Relaxed surfaces of FeTi2O5 (Cmcm)

Miller indices refer to the conventional cell with roughly a = 3.8 Å, b = 9.7 Å, c = 10.1 Å. A slab's termination, or an adsorbate's site, needn't be the most stable one. Unless it was free, the lattice is the bulk crystal's, which may come from another functional.

A (011) slab with H added as an adsorbate (Fe12HO60Ti24, net moment 1 μB), relaxed in r2SCAN+U with the first 30 atoms held:
97
Lattice="7.4758 0 0 -3.7376 14.108 0 0 0 25.1981" pbc="T T F"
O -0.005 11.061 5.904
O 3.733 11.062 5.904
Ti -1.871 10.875 6.441
Ti 1.867 10.875 6.442
O -0.002 3.131 6.741
O 3.734 3.131 6.741
O 1.867 5.37 6.938
O 5.604 5.369 6.94
O -1.871 9.329 7.295
O 1.867 9.328 7.295
Ti -0.001 4.85 7.373
Ti 3.736 4.853 7.375
Fe -1.871 7.306 7.505
Fe 1.866 7.307 7.501
O -0.002 0.32 7.836
O 3.736 0.32 7.834
O -0.002 6.937 8.12
O 3.735 6.936 8.12
O -1.872 11.719 8.079
O 1.867 11.718 8.08
Fe -1.87 13.82 8.189
Fe 1.867 13.819 8.189
Ti -0.002 2.15 8.285
Ti 3.736 2.151 8.283
O 1.867 2.008 8.78
O 5.604 2.01 8.78
O 0 4.151 8.988
O 3.735 4.152 8.988
Ti -1.871 10.196 9.238
Ti 1.866 10.195 9.241
O -0.003 9.838 9.484
O 3.736 9.876 9.467
O -1.864 8.181 9.692
O 1.86 8.185 9.697
Ti -0.003 7.686 9.948
Ti 3.734 7.668 9.971
O -1.856 13.842 10.241
O 1.849 13.842 10.241
O 3.735 1.938 10.515
O -0.002 1.951 10.497
Ti 1.865 1.604 10.848
Ti 5.606 1.607 10.85
O 0.003 6.135 10.894
O 3.722 6.124 10.851
Fe -0.002 4.114 10.984
Fe 3.734 4.126 10.985
O -1.853 11.097 10.951
O 1.847 11.096 10.952
Fe -0.004 10.417 11.722
Fe 3.735 10.396 11.668
O 1.877 3.451 11.772
O 5.592 3.451 11.768
O -0.005 8.407 11.825
O 3.749 8.427 11.784
Ti -1.872 12.954 11.827
Ti 1.862 12.955 11.825
O -0.005 12.62 12.234
O 3.732 12.554 12.185
O 1.81 0.702 12.457
O 5.658 0.702 12.457
Ti -0.003 6.846 12.759
Ti 3.735 6.852 12.781
O 1.807 6.334 13.092
O 5.663 6.333 13.077
O -0.004 4.627 13.233
O 3.735 4.704 13.254
Ti 5.607 4.348 13.477
Ti 1.864 4.352 13.475
O -0.004 10.42 13.731
O 3.729 10.366 13.734
O -1.906 12.592 13.965
O 1.893 12.593 13.966
Ti 3.731 12.2 14.348
Ti -0.006 12.366 14.428
Fe 1.949 0.762 14.46
Fe 5.516 0.757 14.461
O -0.006 7.673 14.622
O 1.87 2.808 14.652
O 5.595 2.802 14.65
O 3.72 7.662 14.736
O 3.731 0.114 14.886
O -0.005 0.194 15.085
Fe -1.872 7.229 15.162
Fe 1.842 7.231 15.208
Ti -0.009 9.673 15.341
O 5.615 5.195 15.447
Ti 3.731 9.6 15.368
O 1.848 5.2 15.46
O -1.872 9.202 15.804
O 1.849 9.2 15.819
O 3.728 11.402 15.949
H -0.005 0.124 16.048
O -0.009 11.427 15.971
Ti 1.863 3.652 16.288
Ti 5.598 3.652 16.285
O -0.001 3.415 16.83
O 3.74 3.452 16.831

A (011) slab with H added as an adsorbate (Fe12HO60Ti24, net moment 1 μB), relaxed in r2SCAN+U with the first 30 atoms held:
97
Lattice="7.4758 0 0 -3.7376 14.108 0 0 0 25.1981" pbc="T T F"
O -0.005 11.061 5.904
O 3.733 11.062 5.904
Ti -1.871 10.875 6.441
Ti 1.867 10.875 6.442
O -0.002 3.131 6.741
O 3.734 3.131 6.741
O 1.867 5.37 6.938
O 5.604 5.369 6.94
O -1.871 9.329 7.295
O 1.867 9.328 7.295
Ti -0.001 4.85 7.373
Ti 3.736 4.853 7.375
Fe -1.871 7.306 7.505
Fe 1.866 7.307 7.501
O -0.002 0.32 7.836
O 3.736 0.32 7.834
O -0.002 6.937 8.12
O 3.735 6.936 8.12
O -1.872 11.719 8.079
O 1.867 11.718 8.08
Fe -1.87 13.82 8.189
Fe 1.867 13.819 8.189
Ti -0.002 2.15 8.285
Ti 3.736 2.151 8.283
O 1.867 2.008 8.78
O 5.604 2.01 8.78
O 0 4.151 8.988
O 3.735 4.152 8.988
Ti -1.871 10.196 9.238
Ti 1.866 10.195 9.241
O -0.003 9.829 9.472
O 3.736 9.826 9.476
O -1.872 8.169 9.7
O 1.867 8.17 9.702
Ti -0.003 7.68 9.943
Ti 3.735 7.674 9.947
O -1.864 13.841 10.245
O 1.862 13.841 10.244
O -0.002 1.949 10.49
O 3.736 1.94 10.513
Ti 1.863 1.572 10.837
Ti 5.609 1.575 10.837
O -0.001 6.134 10.874
O 3.735 6.13 10.881
O -1.872 11.078 10.943
O 1.868 11.076 10.944
Fe -0.001 4.111 10.974
Fe 3.735 4.108 10.975
Fe -0.003 10.432 11.731
Fe 3.736 10.41 11.739
O 1.867 3.459 11.754
O 5.604 3.459 11.752
O -0.004 8.406 11.812
O 3.736 8.394 11.82
Ti -1.875 12.947 11.864
Ti 1.87 12.949 11.861
O -0.001 12.597 12.168
O 3.735 12.55 12.199
O 1.806 0.711 12.456
O 5.663 0.71 12.455
Ti -0.003 6.86 12.751
Ti 3.736 6.853 12.766
O 1.866 6.357 12.986
O 5.605 6.355 12.984
O -0.002 4.704 13.214
O 3.735 4.707 13.221
Ti 1.865 4.344 13.438
Ti 5.606 4.343 13.438
O 3.739 10.315 13.749
O -0.005 10.399 13.727
O -1.84 12.641 13.928
O 1.836 12.638 13.931
Ti 3.735 12.242 14.4
Ti -0.001 12.364 14.419
Fe 1.968 0.74 14.468
Fe 5.498 0.734 14.467
O 1.876 2.817 14.598
O 5.595 2.815 14.598
O 3.737 7.548 14.6
O -0.003 7.584 14.557
O 3.732 0.136 14.955
O -0.005 0.259 15.097
Fe -1.858 7.211 15.21
Fe 1.855 7.213 15.203
O 1.851 5.199 15.406
O 5.62 5.198 15.404
Ti 3.734 9.629 15.382
Ti -0.004 9.675 15.351
O -1.841 9.12 15.798
O 1.836 9.121 15.796
O 3.731 11.309 16.018
O -0.003 11.395 15.975
H -0.001 0.228 16.062
Ti 1.869 3.649 16.239
Ti 5.605 3.647 16.238
O -0.006 3.419 16.779
O 3.732 3.461 16.781

A (011) slab with H added as an adsorbate (Fe12HO60Ti24, net moment 1 μB), relaxed in r2SCAN+U with the first 30 atoms held:
97
Lattice="7.4758 0 0 -3.7376 14.108 0 0 0 25.1981" pbc="T T F"
O -0.005 11.061 5.904
O 3.733 11.062 5.904
Ti -1.871 10.875 6.441
Ti 1.867 10.875 6.442
O -0.002 3.131 6.741
O 3.734 3.131 6.741
O 1.867 5.37 6.938
O 5.604 5.369 6.94
O -1.871 9.329 7.295
O 1.867 9.328 7.295
Ti -0.001 4.85 7.373
Ti 3.736 4.853 7.375
Fe -1.871 7.306 7.505
Fe 1.866 7.307 7.501
O -0.002 0.32 7.836
O 3.736 0.32 7.834
O -0.002 6.937 8.12
O 3.735 6.936 8.12
O -1.872 11.719 8.079
O 1.867 11.718 8.08
Fe -1.87 13.82 8.189
Fe 1.867 13.819 8.189
Ti -0.002 2.15 8.285
Ti 3.736 2.151 8.283
O 1.867 2.008 8.78
O 5.604 2.01 8.78
O 0 4.151 8.988
O 3.735 4.152 8.988
Ti -1.871 10.196 9.238
Ti 1.866 10.195 9.241
O -0.005 9.822 9.475
O 3.735 9.804 9.461
O -1.87 8.163 9.7
O 1.866 8.165 9.704
Ti -0.002 7.679 9.945
Ti 3.736 7.689 9.936
O -1.885 13.843 10.237
O 1.876 13.846 10.236
O -0.001 1.949 10.513
O 3.734 1.945 10.506
Ti 1.865 1.55 10.841
Ti 5.603 1.557 10.842
O 0.007 6.135 10.892
O 3.739 6.133 10.888
O -1.895 11.061 10.935
O 1.875 11.064 10.931
Fe 0.003 4.102 10.975
Fe 3.737 4.094 10.973
Fe -0.007 10.433 11.729
Fe 3.723 10.423 11.727
O 1.869 3.465 11.77
O 5.608 3.468 11.765
O -0.005 8.404 11.818
O 3.741 8.398 11.816
Ti -1.876 12.948 11.869
Ti 1.838 12.954 11.865
O -0.013 12.567 12.101
O 3.721 12.579 12.189
O 1.869 0.689 12.466
O 5.575 0.699 12.461
Ti 3.744 6.835 12.725
Ti 0.003 6.855 12.753
O 1.878 6.38 13.018
O 5.608 6.376 13.011
O 0.003 4.721 13.235
O 3.741 4.718 13.23
Ti 1.871 4.331 13.453
Ti 5.61 4.328 13.453
O 0.017 10.376 13.728
O 3.676 10.367 13.735
O -1.808 12.504 13.876
O 1.778 12.554 13.893
Ti 3.723 12.438 14.338
Fe 1.83 0.724 14.519
Fe 5.571 0.716 14.52
Ti -0.022 12.398 14.471
O 1.87 2.821 14.615
O 5.599 2.817 14.613
O 0.011 7.6 14.588
O 3.749 7.625 14.598
O 3.697 0.121 14.923
O -0.035 0.161 14.878
Fe -1.848 7.198 15.212
Fe 1.869 7.21 15.197
Ti 3.729 9.568 15.275
Ti -0.005 9.668 15.324
O 1.875 5.207 15.429
O 5.607 5.2 15.423
O -1.864 9.131 15.766
O 1.889 9.172 15.775
O -0.075 11.373 16.009
O 3.985 11.336 16.111
Ti 5.606 3.647 16.26
Ti 1.871 3.654 16.261
H -2.647 11.453 16.561
O 0.006 3.462 16.799
O 3.745 3.46 16.803

A (011) slab with H added as an adsorbate (Fe12HO60Ti24, net moment 1 μB), relaxed in r2SCAN+U with the first 30 atoms held:
97
Lattice="7.4758 0 0 -3.7376 14.108 0 0 0 25.1981" pbc="T T F"
O -0.005 11.061 5.904
O 3.733 11.062 5.904
Ti -1.871 10.875 6.441
Ti 1.867 10.875 6.442
O -0.002 3.131 6.741
O 3.734 3.131 6.741
O 1.867 5.37 6.938
O 5.604 5.369 6.94
O -1.871 9.329 7.295
O 1.867 9.328 7.295
Ti -0.001 4.85 7.373
Ti 3.736 4.853 7.375
Fe -1.871 7.306 7.505
Fe 1.866 7.307 7.501
O -0.002 0.32 7.836
O 3.736 0.32 7.834
O -0.002 6.937 8.12
O 3.735 6.936 8.12
O -1.872 11.719 8.079
O 1.867 11.718 8.08
Fe -1.87 13.82 8.189
Fe 1.867 13.819 8.189
Ti -0.002 2.15 8.285
Ti 3.736 2.151 8.283
O 1.867 2.008 8.78
O 5.604 2.01 8.78
O 0 4.151 8.988
O 3.735 4.152 8.988
Ti -1.871 10.196 9.238
Ti 1.866 10.195 9.241
O -0.003 9.834 9.488
O 3.737 9.859 9.461
O -1.861 8.177 9.695
O 1.855 8.177 9.7
Ti -0.004 7.684 9.948
Ti 3.736 7.671 9.974
O -1.87 13.841 10.239
O 1.868 13.845 10.24
O -0.001 1.948 10.514
O 3.735 1.945 10.511
Ti 1.871 1.582 10.854
Ti 5.602 1.586 10.851
O -0.006 6.127 10.907
O 3.742 6.128 10.865
O -1.865 11.095 10.941
O 1.863 11.109 10.929
Fe 0 4.096 10.981
Fe 3.734 4.125 10.981
Fe 0.006 10.419 11.678
Fe 3.728 10.418 11.671
O 1.878 3.46 11.776
O 5.594 3.461 11.774
O -0.012 8.394 11.827
O 3.732 8.428 11.784
Ti -1.87 12.953 11.839
Ti 1.87 12.962 11.845
O 0.002 12.605 12.212
O 3.737 12.597 12.208
O 1.868 0.693 12.463
O 5.607 0.702 12.461
Ti -0.007 6.822 12.742
Ti 3.739 6.858 12.782
O 5.66 6.343 13.126
O 1.805 6.372 13.128
O -0.001 4.646 13.244
O 3.735 4.713 13.268
Ti 1.867 4.326 13.482
Ti 5.604 4.315 13.479
O 0.097 10.385 13.67
O 3.649 10.377 13.685
O -1.869 12.491 13.916
O 1.872 12.547 13.942
Ti -0.003 12.402 14.405
Ti 3.745 12.393 14.413
Fe 1.868 0.726 14.504
Fe 5.61 0.704 14.502
O 1.875 2.802 14.633
O 5.6 2.782 14.632
O -0.049 7.701 14.697
O 3.806 7.696 14.779
O 0.011 0.099 14.877
O 3.729 0.103 14.875
Fe -1.852 7.131 15.194
Fe 1.882 7.201 15.152
Ti 0.113 9.677 15.256
Ti 3.636 9.669 15.271
O 5.614 5.149 15.49
O 1.866 5.184 15.476
O 1.867 9.205 15.79
O -0.036 11.388 15.943
O -1.851 9.329 16.002
O 3.787 11.386 15.955
Ti 1.871 3.621 16.287
Ti 5.608 3.586 16.291
H -1.848 10.025 16.681
O 0.005 3.397 16.827
O 3.735 3.404 16.83

A (011) slab with H added as an adsorbate (Fe12HO60Ti24, net moment 1 μB), relaxed in r2SCAN+U with the first 30 atoms held:
97
Lattice="7.4758 0 0 -3.7376 14.108 0 0 0 25.1981" pbc="T T F"
O -0.005 11.061 5.904
O 3.733 11.062 5.904
Ti -1.871 10.875 6.441
Ti 1.867 10.875 6.442
O -0.002 3.131 6.741
O 3.734 3.131 6.741
O 1.867 5.37 6.938
O 5.604 5.369 6.94
O -1.871 9.329 7.295
O 1.867 9.328 7.295
Ti -0.001 4.85 7.373
Ti 3.736 4.853 7.375
Fe -1.871 7.306 7.505
Fe 1.866 7.307 7.501
O -0.002 0.32 7.836
O 3.736 0.32 7.834
O -0.002 6.937 8.12
O 3.735 6.936 8.12
O -1.872 11.719 8.079
O 1.867 11.718 8.08
Fe -1.87 13.82 8.189
Fe 1.867 13.819 8.189
Ti -0.002 2.15 8.285
Ti 3.736 2.151 8.283
O 1.867 2.008 8.78
O 5.604 2.01 8.78
O 0 4.151 8.988
O 3.735 4.152 8.988
Ti -1.871 10.196 9.238
Ti 1.866 10.195 9.241
O -0.006 9.816 9.465
O 3.739 9.816 9.466
O -1.871 8.158 9.706
O 1.867 8.169 9.696
Ti 0.001 7.676 9.94
Ti 3.732 7.677 9.94
O -1.87 13.837 10.237
O 1.866 13.843 10.234
O 0.012 1.934 10.494
O 3.721 1.935 10.497
Ti 1.867 1.584 10.853
Ti 5.604 1.651 10.873
O 0.029 6.132 10.903
O 3.705 6.133 10.903
O -1.871 11.084 10.926
O 1.866 11.095 10.91
Fe -0.021 4.094 10.99
Fe 3.751 4.096 10.993
O 5.605 3.432 11.704
Fe 0.01 10.431 11.667
Fe 3.724 10.432 11.667
O 1.865 3.457 11.793
O 0.012 8.408 11.799
O 3.723 8.408 11.799
Ti -1.872 12.964 11.842
Ti 1.866 12.999 11.826
O 0 12.594 12.203
O 3.733 12.593 12.202
O 1.866 0.683 12.469
O 5.605 0.704 12.468
Ti -0.009 6.853 12.736
Ti 3.744 6.853 12.736
O 5.605 6.5 13.007
O 1.867 6.424 13.091
O 3.724 4.749 13.27
O 0.01 4.75 13.273
Ti 1.867 4.33 13.492
Ti 5.606 4.315 13.598
O 0.094 10.358 13.651
O 3.633 10.358 13.652
O -1.872 12.443 13.902
O 1.866 12.524 13.945
Ti -0.009 12.372 14.394
Ti 3.741 12.371 14.395
Fe 1.865 0.722 14.515
Fe 5.603 0.652 14.523
O 1.867 2.802 14.628
O -0.046 7.683 14.615
O 3.78 7.683 14.614
O 5.602 2.667 14.772
O 0.025 0.058 14.882
O 3.705 0.058 14.882
Fe 5.605 6.975 15.128
Fe 1.868 7.176 15.171
Ti 0.103 9.638 15.232
Ti 3.632 9.638 15.232
O 1.867 5.182 15.487
O 5.603 5.141 15.612
O 1.867 9.146 15.777
O -1.871 9.265 15.94
O -0.044 11.334 15.933
O 3.779 11.335 15.933
Ti 1.866 3.606 16.303
Ti 5.604 3.516 16.352
H -1.871 9.957 16.619
O 0.032 3.361 16.87
O 3.7 3.361 16.872

A (011) slab with H added as an adsorbate (Fe12HO60Ti24, net moment 1 μB), relaxed in r2SCAN+U with the first 30 atoms held:
97
Lattice="7.4758 0 0 -3.7376 14.108 0 0 0 25.1981" pbc="T T F"
O -0.005 11.061 5.904
O 3.733 11.062 5.904
Ti -1.871 10.875 6.441
Ti 1.867 10.875 6.442
O -0.002 3.131 6.741
O 3.734 3.131 6.741
O 1.867 5.37 6.938
O 5.604 5.369 6.94
O -1.871 9.329 7.295
O 1.867 9.328 7.295
Ti -0.001 4.85 7.373
Ti 3.736 4.853 7.375
Fe -1.871 7.306 7.505
Fe 1.866 7.307 7.501
O -0.002 0.32 7.836
O 3.736 0.32 7.834
O -0.002 6.937 8.12
O 3.735 6.936 8.12
O -1.872 11.719 8.079
O 1.867 11.718 8.08
Fe -1.87 13.82 8.189
Fe 1.867 13.819 8.189
Ti -0.002 2.15 8.285
Ti 3.736 2.151 8.283
O 1.867 2.008 8.78
O 5.604 2.01 8.78
O 0 4.151 8.988
O 3.735 4.152 8.988
Ti -1.871 10.196 9.238
Ti 1.866 10.195 9.241
O -0.002 9.819 9.476
O 3.736 9.821 9.476
O -1.871 8.166 9.705
O 1.867 8.165 9.707
Ti -0.002 7.679 9.944
Ti 3.736 7.68 9.949
O -1.87 13.832 10.236
O 1.865 13.831 10.236
O -0.002 1.93 10.486
O 3.736 1.924 10.483
Ti 1.868 1.61 10.847
Ti 5.604 1.609 10.848
O -0.003 6.136 10.901
O 3.737 6.136 10.901
O -1.871 11.078 10.936
O 1.867 11.076 10.937
Fe -0.002 4.098 10.974
Fe 3.736 4.101 10.968
O 1.875 3.441 11.715
O 5.596 3.44 11.716
Fe -0.003 10.434 11.723
Fe 3.736 10.432 11.725
O -0.002 8.406 11.821
O 3.735 8.405 11.822
Ti -1.872 12.974 11.834
Ti 1.868 12.974 11.834
O -0.002 12.596 12.208
O 3.736 12.595 12.205
O 1.861 0.705 12.459
O 5.611 0.704 12.459
Ti -0.002 6.86 12.758
Ti 3.736 6.855 12.765
O 1.864 6.4 13.049
O 5.608 6.402 13.048
O -0.003 4.729 13.235
O 3.737 4.757 13.244
Ti 1.864 4.369 13.43
Ti 5.606 4.369 13.431
O -0.005 10.391 13.72
O 3.738 10.395 13.723
O -1.874 12.549 13.942
O 1.87 12.547 13.943
Ti -0.002 12.388 14.415
Ti 3.736 12.392 14.423
Fe 1.871 0.693 14.496
Fe 5.6 0.694 14.497
O 1.922 2.803 14.649
O 5.553 2.802 14.648
O -0.001 7.61 14.608
O 3.736 7.608 14.611
O -0.003 0.127 14.917
O 3.736 0.111 14.892
Fe -1.868 7.247 15.194
Fe 1.865 7.247 15.195
Ti -0.003 9.694 15.335
Ti 3.736 9.694 15.336
O 1.841 5.213 15.58
O 5.634 5.212 15.574
O -1.872 9.184 15.779
O 1.868 9.185 15.777
O -0.001 11.415 15.967
O 3.735 11.419 15.971
Ti 1.981 3.63 16.237
Ti 5.493 3.631 16.236
O -0.002 3.195 16.946
O 3.737 3.418 16.867
H -0.002 2.259 17.194

A (011) slab with H added as an adsorbate (Fe12HO60Ti24, net moment 1 μB), relaxed in r2SCAN+U with the first 30 atoms held:
97
Lattice="7.4758 0 0 -3.7376 14.108 0 0 0 25.1981" pbc="T T F"
O -0.005 11.061 5.904
O 3.733 11.062 5.904
Ti -1.871 10.875 6.441
Ti 1.867 10.875 6.442
O -0.002 3.131 6.741
O 3.734 3.131 6.741
O 1.867 5.37 6.938
O 5.604 5.369 6.94
O -1.871 9.329 7.295
O 1.867 9.328 7.295
Ti -0.001 4.85 7.373
Ti 3.736 4.853 7.375
Fe -1.871 7.306 7.505
Fe 1.866 7.307 7.501
O -0.002 0.32 7.836
O 3.736 0.32 7.834
O -0.002 6.937 8.12
O 3.735 6.936 8.12
O -1.872 11.719 8.079
O 1.867 11.718 8.08
Fe -1.87 13.82 8.189
Fe 1.867 13.819 8.189
Ti -0.002 2.15 8.285
Ti 3.736 2.151 8.283
O 1.867 2.008 8.78
O 5.604 2.01 8.78
O 0 4.151 8.988
O 3.735 4.152 8.988
Ti -1.871 10.196 9.238
Ti 1.866 10.195 9.241
O -0.003 9.825 9.469
O 3.736 9.833 9.476
O -1.874 8.171 9.699
O 1.869 8.171 9.705
Ti -0.003 7.681 9.945
Ti 3.736 7.673 9.944
O -1.855 13.828 10.233
O 1.85 13.83 10.23
O 0.004 1.925 10.469
O 3.729 1.922 10.486
Ti 1.864 1.634 10.85
Ti 5.608 1.668 10.857
O -0.004 6.138 10.887
O 3.737 6.132 10.887
O -1.862 11.078 10.939
O 1.856 11.077 10.939
Fe 0.002 4.103 10.991
Fe 3.729 4.095 10.99
O 5.603 3.423 11.717
Fe -0.001 10.42 11.712
Fe 3.734 10.4 11.666
O 1.868 3.415 11.766
O -0.012 8.404 11.811
O 3.744 8.398 11.811
Ti -1.869 12.975 11.813
Ti 1.863 12.99 11.804
O -0.002 12.605 12.223
O 3.733 12.562 12.182
O 1.82 0.694 12.455
O 5.648 0.706 12.456
Ti -0.008 6.848 12.756
Ti 3.741 6.835 12.753
O 1.867 6.432 13.039
O 5.602 6.405 13.052
O 0.043 4.744 13.184
O 3.691 4.744 13.193
Ti 5.607 4.345 13.543
Ti 1.862 4.376 13.501
O -0.002 10.403 13.714
O 3.729 10.38 13.703
O -1.902 12.582 13.959
O 1.895 12.594 13.967
Ti 3.733 12.231 14.317
Ti -0.002 12.386 14.406
Fe 1.945 0.81 14.453
Fe 5.515 0.813 14.456
O -0.005 7.646 14.597
O 3.738 7.649 14.601
O 1.857 2.831 14.684
O 5.628 2.803 14.77
O 3.728 0.11 14.857
O 0.001 0.197 15.075
Fe -1.866 7.23 15.208
Fe 1.861 7.24 15.189
Ti 3.735 9.635 15.34
Ti -0.004 9.684 15.323
O 1.864 5.231 15.44
O 5.618 5.241 15.538
O -1.881 9.187 15.784
O 1.875 9.187 15.783
O 3.734 11.398 15.923
H -0.024 0.127 16.037
O -0.002 11.415 15.954
Ti 1.872 3.7 16.321
Ti 5.611 3.705 16.369
O 0.03 3.482 16.901
O 3.718 3.504 16.888

A (011) slab with H added as an adsorbate (Fe12HO60Ti24, net moment 1 μB), relaxed in r2SCAN+U with the first 30 atoms held:
97
Lattice="7.4758 0 0 -3.7376 14.108 0 0 0 25.1981" pbc="T T F"
O -0.005 11.061 5.904
O 3.733 11.062 5.904
Ti -1.871 10.875 6.441
Ti 1.867 10.875 6.442
O -0.002 3.131 6.741
O 3.734 3.131 6.741
O 1.867 5.37 6.938
O 5.604 5.369 6.94
O -1.871 9.329 7.295
O 1.867 9.328 7.295
Ti -0.001 4.85 7.373
Ti 3.736 4.853 7.375
Fe -1.871 7.306 7.505
Fe 1.866 7.307 7.501
O -0.002 0.32 7.836
O 3.736 0.32 7.834
O -0.002 6.937 8.12
O 3.735 6.936 8.12
O -1.872 11.719 8.079
O 1.867 11.718 8.08
Fe -1.87 13.82 8.189
Fe 1.867 13.819 8.189
Ti -0.002 2.15 8.285
Ti 3.736 2.151 8.283
O 1.867 2.008 8.78
O 5.604 2.01 8.78
O 0 4.151 8.988
O 3.735 4.152 8.988
Ti -1.871 10.196 9.238
Ti 1.866 10.195 9.241
O -0.002 9.83 9.476
O 3.736 9.83 9.477
O -1.871 8.171 9.698
O 1.867 8.171 9.703
Ti -0.003 7.678 9.946
Ti 3.737 7.678 9.949
O -1.871 13.841 10.236
O 1.866 13.835 10.235
O -0.005 1.945 10.504
O 3.738 1.942 10.503
Ti 5.604 1.568 10.834
Ti 1.867 1.592 10.854
O -0.004 6.136 10.886
O 3.741 6.134 10.888
O -1.871 11.082 10.936
O 1.867 11.084 10.938
Fe 0.023 4.111 10.977
Fe 3.711 4.111 10.976
O 5.601 3.472 11.734
Fe -0.004 10.43 11.719
Fe 3.736 10.429 11.721
O 1.871 3.446 11.765
O -0.004 8.405 11.814
O 3.739 8.404 11.815
Ti -1.873 12.963 11.842
Ti 1.866 12.954 11.849
O -0.003 12.596 12.199
O 3.734 12.596 12.198
O 1.862 0.695 12.458
O 5.608 0.699 12.452
Ti 0.021 6.86 12.759
Ti 3.717 6.856 12.761
O 1.868 6.395 12.987
O 5.609 6.36 13.014
O 0.006 4.7 13.222
O 3.734 4.72 13.245
Ti 5.606 4.354 13.394
Ti 1.863 4.294 13.524
O 0.004 10.391 13.712
O 3.73 10.392 13.715
O -1.876 12.534 13.926
O 1.867 12.54 13.925
Ti -0.007 12.39 14.417
Ti 3.737 12.393 14.424
Fe 1.865 0.731 14.496
Fe 5.597 0.704 14.489
O 1.919 2.807 14.607
O 5.577 2.814 14.564
O 0.007 7.615 14.58
O 3.735 7.609 14.585
O -0.007 0.12 14.898
O 3.733 0.11 14.877
Fe -1.865 7.239 15.171
Fe 1.871 7.225 15.242
Ti 0.001 9.687 15.323
Ti 3.738 9.688 15.325
O 1.84 5.22 15.426
O 5.672 5.214 15.46
O -1.869 9.176 15.759
O 1.87 9.169 15.773
O -0.002 11.41 15.961
O 3.737 11.413 15.965
Ti 5.595 3.632 16.195
Ti 2.129 3.695 16.349
O 3.937 3.392 16.918
O -0.074 3.195 16.955
H -0.064 2.304 17.324

A (011) slab with H added as an adsorbate (Fe12HO60Ti24, net moment 1 μB), relaxed in r2SCAN+U with the first 30 atoms held:
97
Lattice="7.4758 0 0 -3.7376 14.108 0 0 0 25.1981" pbc="T T F"
O -0.005 11.061 5.904
O 3.733 11.062 5.904
Ti -1.871 10.875 6.441
Ti 1.867 10.875 6.442
O -0.002 3.131 6.741
O 3.734 3.131 6.741
O 1.867 5.37 6.938
O 5.604 5.369 6.94
O -1.871 9.329 7.295
O 1.867 9.328 7.295
Ti -0.001 4.85 7.373
Ti 3.736 4.853 7.375
Fe -1.871 7.306 7.505
Fe 1.866 7.307 7.501
O -0.002 0.32 7.836
O 3.736 0.32 7.834
O -0.002 6.937 8.12
O 3.735 6.936 8.12
O -1.872 11.719 8.079
O 1.867 11.718 8.08
Fe -1.87 13.82 8.189
Fe 1.867 13.819 8.189
Ti -0.002 2.15 8.285
Ti 3.736 2.151 8.283
O 1.867 2.008 8.78
O 5.604 2.01 8.78
O 0 4.151 8.988
O 3.735 4.152 8.988
Ti -1.871 10.196 9.238
Ti 1.866 10.195 9.241
O -0.002 9.819 9.474
O 3.735 9.82 9.474
O -1.872 8.164 9.704
O 1.866 8.167 9.704
Ti -0.002 7.681 9.943
Ti 3.734 7.682 9.945
O -1.869 13.833 10.234
O 1.866 13.824 10.236
O -0.011 1.928 10.487
O 3.745 1.924 10.486
Ti 5.604 1.577 10.834
Ti 1.868 1.642 10.863
O 0.012 6.137 10.895
O 3.73 6.137 10.896
O -1.871 11.074 10.934
O 1.867 11.073 10.938
Fe 0.011 4.099 10.975
Fe 3.73 4.101 10.97
O 1.875 3.436 11.703
O 5.6 3.441 11.732
Fe -0.006 10.43 11.724
Fe 3.739 10.43 11.725
O -0.005 8.403 11.819
O 3.732 8.403 11.82
Ti -1.872 12.985 11.82
Ti 1.868 12.962 11.844
O -0.005 12.592 12.206
O 3.738 12.592 12.204
O 1.862 0.71 12.461
O 5.609 0.696 12.457
Ti 3.733 6.85 12.756
Ti 0.003 6.852 12.752
O 5.608 6.402 13.038
O 1.866 6.389 13.066
O -0.046 4.726 13.199
O 3.78 4.744 13.211
Ti 5.606 4.357 13.394
Ti 1.866 4.346 13.501
O -0.006 10.385 13.72
O 3.738 10.389 13.723
O 1.869 12.536 13.934
O -1.874 12.548 13.95
Ti -0.005 12.38 14.415
Ti 3.737 12.383 14.423
Fe 1.871 0.677 14.504
Fe 5.6 0.689 14.494
O 5.562 2.812 14.625
O -0.003 7.606 14.606
O 3.737 7.605 14.608
O 1.932 2.775 14.722
O -0.01 0.118 14.914
O 3.743 0.104 14.894
Fe 1.865 7.239 15.177
Fe -1.87 7.251 15.183
Ti -0.002 9.687 15.334
Ti 3.734 9.686 15.335
O 5.635 5.211 15.53
O 1.842 5.19 15.594
O -1.873 9.18 15.78
O 1.868 9.179 15.774
O -0.001 11.409 15.967
O 3.732 11.411 15.971
Ti 5.515 3.638 16.221
Ti 2 3.625 16.29
O 3.779 3.43 16.888
O -0.004 3.228 16.985
H -0.02 2.331 17.344
